Relaxed surfaces of InAlN2 (Pna21)

Miller indices refer to the conventional cell with roughly a = 5.7 Å, b = 6.7 Å, c = 5.4 Å. A slab's termination, or an adsorbate's site, needn't be the most stable one. Unless it was free, the lattice is the bulk crystal's, which may come from another functional.

A (320) slab (28 Al, 28 In and 56 N atoms), relaxed in r2SCAN with the first 60 atoms held:
112
Lattice="5.3598 0 0 0 22.9806 0 0 0 25.9939" pbc="T T F"
N 1.897 5.027 10.471
Al 0.012 5.202 10.478
In 5.357 10.994 10.548
N 4.853 14.609 10.486
In 2.677 14.783 10.475
N 2.173 16.896 10.547
In 2.677 20.511 10.485
Al 0.012 22.431 10.482
Al 2.692 3.322 10.554
N 4.577 3.498 10.562
Al 2.692 9.074 10.55
In 5.357 16.723 10.557
N 4.577 8.992 10.706
N 2.173 10.897 10.692
N 4.853 6.235 11.992
N 1.897 8.14 11.979
N 4.853 0.236 12.138
In 2.677 0.409 12.127
In 2.677 6.138 12.137
Al 0.012 8.058 12.134
N 1.897 13.634 12.123
Al 0.012 13.81 12.131
In 5.357 2.349 12.21
N 2.173 2.523 12.199
Al 2.692 11.93 12.206
N 4.577 12.105 12.214
Al 2.692 17.681 12.203
In 5.357 19.602 12.2
N 2.173 19.505 12.345
N 4.577 17.599 12.358
N 4.853 14.842 13.645
N 1.897 16.748 13.632
N 4.853 8.843 13.791
In 2.677 9.017 13.78
In 2.677 14.745 13.789
Al 0.012 16.666 13.787
N 1.897 22.242 13.776
Al 0.012 22.417 13.783
Al 2.692 3.308 13.855
In 5.357 5.228 13.853
In 5.357 10.957 13.862
N 2.173 11.131 13.852
Al 2.692 20.537 13.859
N 4.577 20.713 13.866
N 4.577 3.226 14.011
N 2.173 5.131 13.997
N 4.853 0.469 15.297
N 1.897 2.375 15.284
In 2.677 0.372 15.442
Al 0.012 2.292 15.439
N 1.897 7.868 15.428
Al 0.012 8.044 15.436
N 4.853 17.45 15.443
In 2.677 17.624 15.432
Al 2.692 6.164 15.511
N 4.577 6.339 15.519
Al 2.692 11.915 15.508
In 5.357 13.836 15.505
In 5.357 19.564 15.515
N 2.173 19.738 15.504
N 4.833 20.381 7.186
N 2.172 22.634 7.244
In 2.782 20.628 7.296
N 4.534 14.737 7.389
In 0.061 16.602 7.374
N 2.124 16.666 7.409
In 0.128 22.347 7.36
Al 2.783 14.999 7.515
N 1.872 13.84 8.626
Al 2.678 0.516 8.848
N 4.838 11.968 8.756
Al 5.333 13.756 8.752
N 1.884 19.397 8.802
Al 0.002 19.564 8.789
N 4.845 6.019 8.866
N 2.178 8.283 8.915
In 2.782 11.936 8.909
Al 2.676 17.7 8.859
N 4.564 17.865 8.88
N 4.575 0.408 9.011
In 0.124 2.335 9.046
In 2.788 6.258 8.955
In 0.121 8.002 9.028
N 2.177 2.285 9.091
N 4.856 20.604 10.336
N 1.904 22.512 10.325
N 2.148 13.722 15.611
N 4.568 11.839 15.661
Al 0.118 10.718 16.796
N 4.83 9.042 16.922
N 1.876 10.984 16.903
Al 2.805 14.877 16.874
In 0.126 5.206 17.041
In 2.765 9.113 16.956
N 4.832 3.156 17.11
N 2.18 5.369 17.114
N 4.55 14.915 17.106
N 1.871 16.433 17.139
In 2.657 3.322 17.172
Al 5.329 16.56 17.151
Al 2.67 20.508 17.222
In 5.347 22.395 17.232
N 4.553 20.42 17.342
N 2.154 22.322 17.304
Al 2.768 0.587 18.538
Al 0.101 2.066 18.476
Al 0.102 19.285 18.463
N 4.813 17.622 18.603
In 2.762 17.71 18.63
N 1.854 19.563 18.59
N 1.855 2.111 18.72
N 4.527 0.585 18.786

A (110) slab (24 Al, 24 In and 48 N atoms), relaxed in r2SCAN:
96
Lattice="5.3598 0 0 0 17.5291 0 0 0 27.7095" pbc="T T F"
N 2.169 0.395 7.168
In 0.125 0.142 7.339
N 4.829 15.71 7.56
In 2.778 15.97 7.618
In 0.069 12.085 8.427
N 2.132 12.165 8.437
N 2.158 3.312 8.489
In 0.112 3.357 8.467
Al 2.67 1.54 8.583
N 4.564 1.464 8.773
N 4.535 10.255 8.804
Al 2.781 10.552 8.892
N 1.852 6.295 9.341
N 1.877 15.078 9.34
Al 5.356 15.229 9.295
Al 0.114 6.412 9.616
Al 2.645 4.671 9.652
N 4.54 4.836 9.671
Al 2.671 13.424 9.703
N 4.56 13.578 9.698
N 1.894 0.867 10.222
N 1.876 9.662 10.217
Al 5.35 9.605 10.335
Al 0.012 0.811 10.403
In 2.661 7.703 10.644
N 4.823 7.804 10.612
N 4.845 16.533 10.621
In 2.664 16.479 10.789
N 2.175 4.192 11.499
N 2.169 12.955 11.509
In 0.002 4.008 11.581
In 5.347 12.78 11.561
In 2.657 2.104 11.794
N 4.841 1.925 11.852
N 4.851 10.681 11.87
In 2.671 10.859 11.854
In 0.006 7.19 12.64
In 5.346 15.917 12.645
N 2.175 7.116 12.748
N 2.165 15.846 12.806
Al 2.682 5.297 12.956
Al 2.686 14.029 12.988
N 4.571 5.246 13.134
N 4.57 13.974 13.162
Al 0.003 1.457 13.632
Al 0.002 10.236 13.649
N 1.887 1.289 13.653
N 1.882 10.046 13.666
N 4.562 8.58 14.044
Al 2.682 8.39 14.06
Al 2.683 17.169 14.078
N 4.567 17.338 14.056
N 1.89 4.652 14.548
N 1.891 13.381 14.575
Al 0.006 4.597 14.721
Al 0.002 13.329 14.753
N 4.845 2.78 14.904
N 4.855 11.51 14.961
In 2.666 2.709 15.065
In 2.685 11.436 15.07
N 2.171 7.945 15.84
In 5.351 7.768 15.855
In 5.337 16.522 15.915
N 2.162 16.701 15.858
In 2.667 5.847 16.149
In 2.682 14.618 16.128
N 4.849 5.671 16.201
N 4.855 14.434 16.21
In 5.344 2.147 16.921
N 2.165 2.093 17.089
N 2.143 10.822 17.097
In 5.34 10.923 17.065
Al 2.692 0.286 17.307
Al 2.67 9.022 17.374
N 4.574 0.231 17.487
N 4.556 8.965 17.492
N 1.88 5.048 18.011
Al 5.351 5.202 18.007
N 1.86 13.79 18.039
Al 2.794 12.214 18.093
Al 5.325 13.956 18.058
Al 2.676 3.397 18.415
N 4.557 3.549 18.37
N 4.532 12.331 18.368
Al 0.101 8.075 18.818
N 1.855 8.371 18.905
N 1.884 17.162 18.936
Al 5.35 17.087 19.127
In 2.792 15.269 19.243
N 4.838 15.314 19.221
In 2.749 6.541 19.283
N 4.812 6.461 19.272
In 0.098 2.656 20.092
N 2.149 2.917 20.15
In 2.805 0.956 20.371
N 4.849 0.702 20.541

A (210) slab (32 Al, 32 In and 64 N atoms), relaxed in r2SCAN:
128
Lattice="5.3598 0 0 0 28.9358 0 0 0 24.9786" pbc="T T F"
N 4.53 0.336 7.14
N 1.845 1.858 7.23
Al 2.775 0.35 7.391
Al 0.087 1.832 7.479
N 4.538 5.873 7.862
Al 2.785 6.136 8.037
N 4.531 20.223 8.042
In 0.072 7.731 8.063
N 2.134 7.811 8.102
Al 2.779 20.467 8.205
In 0.056 22.078 8.223
N 2.119 22.135 8.264
N 4.836 11.55 8.419
N 4.837 25.828 8.411
In 2.782 11.769 8.546
In 2.783 25.987 8.529
In 5.333 27.871 8.511
N 2.145 28.039 8.617
N 4.837 2.955 8.831
N 2.169 13.772 8.807
In 2.665 2.892 8.879
In 0.112 13.481 8.884
N 1.877 4.874 9.013
Al 5.35 4.76 9.105
N 4.832 17.325 9.087
In 2.775 17.276 9.248
N 1.869 19.2 9.189
Al 5.331 19.1 9.286
Al 2.676 8.642 9.68
N 4.568 8.794 9.717
Al 2.67 22.992 9.823
N 1.888 10.338 9.864
Al 0.002 10.493 9.878
N 4.557 23.161 9.863
N 1.872 24.693 9.923
Al 5.35 24.87 9.915
Al 2.693 28.726 10.376
Al 2.688 14.292 10.538
N 4.576 28.615 10.482
In 5.348 1.687 10.562
N 2.174 1.602 10.657
N 4.568 14.192 10.693
In 5.355 16.197 10.776
N 4.847 5.333 10.893
N 2.157 16.068 10.918
In 2.668 5.514 10.953
N 4.854 19.745 11.103
In 2.668 19.922 11.148
In 5.346 7.43 11.233
N 2.168 7.623 11.246
In 5.341 21.838 11.406
N 2.167 22.023 11.414
N 4.856 11.282 11.571
N 4.842 25.735 11.556
In 2.675 11.181 11.705
In 2.67 25.63 11.706
N 1.89 27.642 11.689
Al 5.359 27.548 11.821
N 1.892 13.182 11.854
Al 0.007 13.067 11.99
Al 2.677 2.448 12.298
N 4.566 2.631 12.33
N 1.884 4.153 12.387
Al 0.007 4.332 12.42
Al 2.687 16.906 12.559
N 4.564 17.085 12.591
N 1.886 18.607 12.648
Al 5.357 18.79 12.681
Al 2.686 8.171 12.988
N 4.572 8.056 13.124
Al 2.679 22.626 13.158
In 5.355 10.057 13.274
N 4.57 22.532 13.29
In 5.35 24.544 13.273
N 2.176 9.956 13.408
N 2.162 24.439 13.423
N 4.847 28.151 13.565
In 2.661 28.336 13.573
N 4.848 13.615 13.732
In 2.666 13.808 13.746
In 5.348 1.316 13.831
N 2.174 1.493 13.875
In 5.348 15.725 14.026
N 4.837 5.17 14.06
N 2.167 15.905 14.086
In 2.675 5.041 14.203
N 1.888 7.046 14.285
N 4.854 19.636 14.322
Al 0.009 6.946 14.441
In 2.668 19.552 14.416
N 1.896 21.559 14.497
Al 0.013 21.448 14.603
Al 2.682 10.745 15.101
N 4.568 10.9 15.114
Al 2.67 25.303 15.064
N 4.552 25.481 15.055
N 1.877 27.013 15.115
Al 5.35 27.182 15.155
N 1.888 12.444 15.262
Al 5.356 12.596 15.298
Al 2.651 2.138 15.692
In 0.095 3.962 15.73
N 4.549 2.038 15.79
N 2.152 3.913 15.892
Al 2.67 16.478 15.874
N 4.557 16.364 15.965
In 2.792 7.757 16.095
N 2.157 18.283 16.147
In 5.345 18.346 16.1
N 4.848 7.467 16.172
In 0.102 9.469 16.433
N 4.825 22.135 16.361
In 0.103 24.187 16.45
In 2.653 22.303 16.468
N 2.156 9.688 16.56
N 2.157 24.346 16.568
N 4.799 28.039 16.715
Al 0.099 0.772 16.774
In 2.736 28.096 16.756
N 1.851 1.016 16.937
N 4.814 13.427 16.876
In 2.752 13.507 16.916
Al 0.106 15.102 16.941
N 1.858 15.365 17.116
Al 2.767 19.406 17.499
Al 0.095 20.888 17.588
N 4.525 19.38 17.749
N 1.85 20.902 17.839
